Relaxed structures from a DFT study of SiF4 adsorbed on Si-terminated NbSi2(10-12)

They can include metastable forms and reference structures, such as a clean host or a free molecule. Learned potentials proposed many of the starting structures, and made any amorphous part.

A slab (F4Nb27Si61), relaxed in rev-vdW-DF2 with the first 45 atoms held:
92
Lattice="14.3393 0 0 -4.658 10.7008 0 0 0 25" pbc="T T F"
Si 10.837 1.617 6
Si 6.56 2.243 6.037
Si -0.275 5.184 6
Si 9.787 5.81 6.037
Si 2.952 8.751 6
Si -1.325 9.377 6.037
Si 13.782 0.504 6.487
Si 2.67 4.071 6.487
Si 5.897 7.638 6.487
Nb 8.364 0.541 6.881
Si 4.105 1.081 6.863
Nb 11.592 4.108 6.881
Si 7.332 4.648 6.863
Nb 0.479 7.674 6.881
Si 10.559 8.215 6.863
Nb 0.284 2.986 7.313
Nb 3.511 6.553 7.313
Nb 6.738 10.12 7.313
Nb 1.702 0.082 7.744
Nb 4.929 3.648 7.744
Nb 8.156 7.215 7.744
Si 9.119 3.031 7.763
Si -1.993 6.598 7.763
Si 1.234 10.165 7.763
Si 12.238 1.901 8.138
Si 1.126 5.468 8.138
Si 4.353 9.035 8.138
Si 6.803 2.023 8.588
Si 2.526 2.649 8.626
Si 10.03 5.59 8.588
Si 5.753 6.216 8.626
Si -1.082 9.157 8.588
Si 8.981 9.783 8.626
Si 9.748 0.911 9.076
Si -1.364 4.478 9.076
Si 1.863 8.045 9.076
Nb 4.331 0.947 9.47
Si 0.071 1.487 9.451
Nb 7.558 4.514 9.47
Si 3.298 5.054 9.451
Nb 10.785 8.081 9.47
Si 6.525 8.621 9.451
Nb 10.589 3.393 9.901
Nb -0.523 6.96 9.901
Nb 2.704 10.526 9.901
Nb 12.006 0.494 10.31
Si 5.085 3.424 10.323
Nb 0.894 4.061 10.31
Si 8.312 6.991 10.323
Nb 4.121 7.627 10.309
Si -2.8 10.558 10.323
Si 8.22 2.304 10.713
Si 11.448 5.871 10.712
Si 0.336 9.438 10.712
Si 12.835 3.07 11.182
Si 1.723 6.637 11.182
Si 4.95 10.204 11.184
Si 2.725 2.43 11.253
Si 5.953 5.998 11.255
Si 9.179 9.565 11.257
Si 5.709 1.325 11.711
Si 8.936 4.892 11.709
Si -2.176 8.459 11.71
Nb 0.31 1.384 12.036
Nb 3.537 4.951 12.034
Nb 6.764 8.518 12.035
Si 10.461 1.902 12.216
Si -0.65 5.468 12.215
Si 2.576 9.036 12.215
Nb 3.357 0.204 12.409
Nb 6.584 3.772 12.41
Nb 9.812 7.338 12.409
Si 12.266 0.227 12.946
Nb 7.967 0.886 12.867
Si 1.158 3.794 12.947
Nb 11.194 4.454 12.866
Si 4.38 7.361 12.943
Nb 0.082 8.021 12.866
Si 4.198 2.637 13.203
Si 7.433 6.206 13.204
Si -3.681 9.771 13.207
Si 12.813 2.602 13.576
Si 8.919 3.297 13.606
Si 1.698 6.167 13.576
Si -2.192 6.863 13.605
Si 4.926 9.732 13.579
Si 1.034 10.431 13.607
F 5.387 6.534 16.243
F 5.923 4.013 16.276
F 3.475 4.814 16.264
Si 4.931 5.125 16.779
F 4.927 5.148 18.352

A slab (F4Nb27Si61), relaxed in rev-vdW-DF2 with the first 45 atoms held:
92
Lattice="14.3393 0 0 -4.658 10.7008 0 0 0 25" pbc="T T F"
Si 10.837 1.617 6
Si 6.56 2.243 6.037
Si -0.275 5.184 6
Si 9.787 5.81 6.037
Si 2.952 8.751 6
Si -1.325 9.377 6.037
Si 13.782 0.504 6.487
Si 2.67 4.071 6.487
Si 5.897 7.638 6.487
Nb 8.364 0.541 6.881
Si 4.105 1.081 6.863
Nb 11.592 4.108 6.881
Si 7.332 4.648 6.863
Nb 0.479 7.674 6.881
Si 10.559 8.215 6.863
Nb 0.284 2.986 7.313
Nb 3.511 6.553 7.313
Nb 6.738 10.12 7.313
Nb 1.702 0.082 7.744
Nb 4.929 3.648 7.744
Nb 8.156 7.215 7.744
Si 9.119 3.031 7.763
Si -1.993 6.598 7.763
Si 1.234 10.165 7.763
Si 12.238 1.901 8.138
Si 1.126 5.468 8.138
Si 4.353 9.035 8.138
Si 6.803 2.023 8.588
Si 2.526 2.649 8.626
Si 10.03 5.59 8.588
Si 5.753 6.216 8.626
Si -1.082 9.157 8.588
Si 8.981 9.783 8.626
Si 9.748 0.911 9.076
Si -1.364 4.478 9.076
Si 1.863 8.045 9.076
Nb 4.331 0.947 9.47
Si 0.071 1.487 9.451
Nb 7.558 4.514 9.47
Si 3.298 5.054 9.451
Nb 10.785 8.081 9.47
Si 6.525 8.621 9.451
Nb 10.589 3.393 9.901
Nb -0.523 6.96 9.901
Nb 2.704 10.526 9.901
Nb 12.006 0.493 10.308
Si 5.085 3.425 10.323
Nb 0.894 4.061 10.309
Si 8.311 6.991 10.324
Nb 4.121 7.627 10.31
Si -2.8 10.558 10.323
Si 8.22 2.304 10.712
Si 11.448 5.87 10.712
Si 0.336 9.438 10.712
Si 12.835 3.069 11.181
Si 1.723 6.636 11.182
Si 4.95 10.205 11.182
Si 2.726 2.431 11.256
Si 5.954 5.998 11.256
Si 9.179 9.565 11.255
Si 5.708 1.326 11.71
Si 8.935 4.893 11.71
Si -2.175 8.458 11.707
Nb 0.311 1.385 12.035
Nb 3.537 4.951 12.035
Nb 6.764 8.518 12.035
Si 10.461 1.902 12.218
Si -0.651 5.469 12.216
Si 2.577 9.035 12.214
Nb 3.357 0.204 12.409
Nb 6.584 3.771 12.41
Nb 9.811 7.338 12.409
Si 12.268 0.23 12.938
Nb 7.966 0.886 12.866
Si 1.154 3.795 12.945
Nb 11.194 4.454 12.867
Si 4.385 7.355 12.947
Nb 0.082 8.021 12.866
Si 4.203 2.637 13.207
Si 7.431 6.206 13.209
Si -3.677 9.771 13.203
Si 12.819 2.607 13.577
Si 8.919 3.297 13.607
Si 1.7 6.168 13.577
Si -2.194 6.866 13.606
Si 4.911 9.723 13.573
Si 1.034 10.43 13.605
F 6.884 8.702 16.294
F 9.08 10.048 16.346
F 11.481 0.562 16.54
Si 7.614 9.953 16.912
F 7.668 9.802 18.477

A slab (F4Nb27Si61), relaxed in rev-vdW-DF2 with the first 45 atoms held:
92
Lattice="14.3393 0 0 -4.658 10.7008 0 0 0 25" pbc="T T F"
Si 10.837 1.617 6
Si 6.56 2.243 6.037
Si -0.275 5.184 6
Si 9.787 5.81 6.037
Si 2.952 8.751 6
Si -1.325 9.377 6.037
Si 13.782 0.504 6.487
Si 2.67 4.071 6.487
Si 5.897 7.638 6.487
Nb 8.364 0.541 6.881
Si 4.105 1.081 6.863
Nb 11.592 4.108 6.881
Si 7.332 4.648 6.863
Nb 0.479 7.674 6.881
Si 10.559 8.215 6.863
Nb 0.284 2.986 7.313
Nb 3.511 6.553 7.313
Nb 6.738 10.12 7.313
Nb 1.702 0.082 7.744
Nb 4.929 3.648 7.744
Nb 8.156 7.215 7.744
Si 9.119 3.031 7.763
Si -1.993 6.598 7.763
Si 1.234 10.165 7.763
Si 12.238 1.901 8.138
Si 1.126 5.468 8.138
Si 4.353 9.035 8.138
Si 6.803 2.023 8.588
Si 2.526 2.649 8.626
Si 10.03 5.59 8.588
Si 5.753 6.216 8.626
Si -1.082 9.157 8.588
Si 8.981 9.783 8.626
Si 9.748 0.911 9.076
Si -1.364 4.478 9.076
Si 1.863 8.045 9.076
Nb 4.331 0.947 9.47
Si 0.071 1.487 9.451
Nb 7.558 4.514 9.47
Si 3.298 5.054 9.451
Nb 10.785 8.081 9.47
Si 6.525 8.621 9.451
Nb 10.589 3.393 9.901
Nb -0.523 6.96 9.901
Nb 2.704 10.526 9.901
Nb 12.006 0.493 10.309
Si 5.085 3.424 10.323
Nb 0.894 4.061 10.31
Si 8.313 6.991 10.323
Nb 4.121 7.628 10.31
Si -2.8 10.558 10.323
Si 8.221 2.304 10.712
Si 11.448 5.871 10.713
Si 0.336 9.438 10.712
Si 12.835 3.07 11.184
Si 1.723 6.637 11.182
Si 4.95 10.204 11.182
Si 2.725 2.431 11.256
Si 5.952 5.997 11.253
Si 9.18 9.565 11.255
Si 5.708 1.325 11.71
Si 8.936 4.892 11.71
Si -2.176 8.459 11.709
Nb 0.309 1.384 12.035
Nb 3.537 4.951 12.036
Nb 6.764 8.518 12.034
Si 10.461 1.902 12.215
Si -0.651 5.468 12.215
Si 2.577 9.035 12.215
Nb 3.357 0.204 12.409
Nb 6.584 3.771 12.409
Nb 9.811 7.338 12.41
Si 12.265 0.227 12.943
Nb 7.967 0.887 12.866
Si 1.154 3.794 12.946
Nb 11.194 4.453 12.867
Si 4.385 7.361 12.947
Nb 0.081 8.021 12.866
Si 4.204 2.638 13.207
Si 7.425 6.204 13.202
Si -3.68 9.773 13.205
Si 12.81 2.597 13.579
Si 8.919 3.297 13.607
Si 1.7 6.169 13.576
Si -2.193 6.863 13.606
Si 4.925 9.734 13.577
Si 1.035 10.43 13.605
F 8.624 10.04 16.238
F 9.151 7.516 16.279
F 6.705 8.327 16.263
Si 8.162 8.634 16.778
F 8.158 8.661 18.351

A slab (F4Nb27Si61), relaxed in rev-vdW-DF2 with the first 45 atoms held:
92
Lattice="14.3393 0 0 -4.658 10.7008 0 0 0 25" pbc="T T F"
Si 10.837 1.617 6
Si 6.56 2.243 6.037
Si -0.275 5.184 6
Si 9.787 5.81 6.037
Si 2.952 8.751 6
Si -1.325 9.377 6.037
Si 13.782 0.504 6.487
Si 2.67 4.071 6.487
Si 5.897 7.638 6.487
Nb 8.364 0.541 6.881
Si 4.105 1.081 6.863
Nb 11.592 4.108 6.881
Si 7.332 4.648 6.863
Nb 0.479 7.674 6.881
Si 10.559 8.215 6.863
Nb 0.284 2.986 7.313
Nb 3.511 6.553 7.313
Nb 6.738 10.12 7.313
Nb 1.702 0.082 7.744
Nb 4.929 3.648 7.744
Nb 8.156 7.215 7.744
Si 9.119 3.031 7.763
Si -1.993 6.598 7.763
Si 1.234 10.165 7.763
Si 12.238 1.901 8.138
Si 1.126 5.468 8.138
Si 4.353 9.035 8.138
Si 6.803 2.023 8.588
Si 2.526 2.649 8.626
Si 10.03 5.59 8.588
Si 5.753 6.216 8.626
Si -1.082 9.157 8.588
Si 8.981 9.783 8.626
Si 9.748 0.911 9.076
Si -1.364 4.478 9.076
Si 1.863 8.045 9.076
Nb 4.331 0.947 9.47
Si 0.071 1.487 9.451
Nb 7.558 4.514 9.47
Si 3.298 5.054 9.451
Nb 10.785 8.081 9.47
Si 6.525 8.621 9.451
Nb 10.589 3.393 9.901
Nb -0.523 6.96 9.901
Nb 2.704 10.526 9.901
Nb 12.006 0.494 10.31
Si 5.085 3.424 10.323
Nb 0.894 4.061 10.31
Si 8.312 6.991 10.323
Nb 4.121 7.627 10.309
Si -2.8 10.558 10.323
Si 8.22 2.304 10.713
Si 11.448 5.871 10.712
Si 0.336 9.438 10.712
Si 12.835 3.07 11.182
Si 1.723 6.637 11.182
Si 4.95 10.204 11.184
Si 2.725 2.43 11.253
Si 5.953 5.998 11.255
Si 9.179 9.565 11.257
Si 5.709 1.325 11.71
Si 8.936 4.892 11.709
Si -2.176 8.459 11.71
Nb 0.31 1.384 12.036
Nb 3.537 4.951 12.034
Nb 6.764 8.518 12.035
Si 10.461 1.902 12.216
Si -0.65 5.468 12.215
Si 2.576 9.036 12.215
Nb 3.357 0.204 12.409
Nb 6.584 3.772 12.41
Nb 9.812 7.338 12.409
Si 12.266 0.227 12.946
Nb 7.967 0.886 12.867
Si 1.158 3.794 12.947
Nb 11.194 4.454 12.866
Si 4.38 7.361 12.942
Nb 0.082 8.021 12.866
Si 4.199 2.637 13.203
Si 7.433 6.206 13.204
Si -3.681 9.771 13.207
Si 12.813 2.602 13.576
Si 8.919 3.297 13.606
Si 1.698 6.167 13.577
Si -2.192 6.863 13.605
Si 4.926 9.732 13.579
Si 1.034 10.431 13.607
F 5.376 6.533 16.233
F 5.948 4.019 16.283
F 3.488 4.786 16.259
Si 4.938 5.12 16.776
F 4.93 5.153 18.349
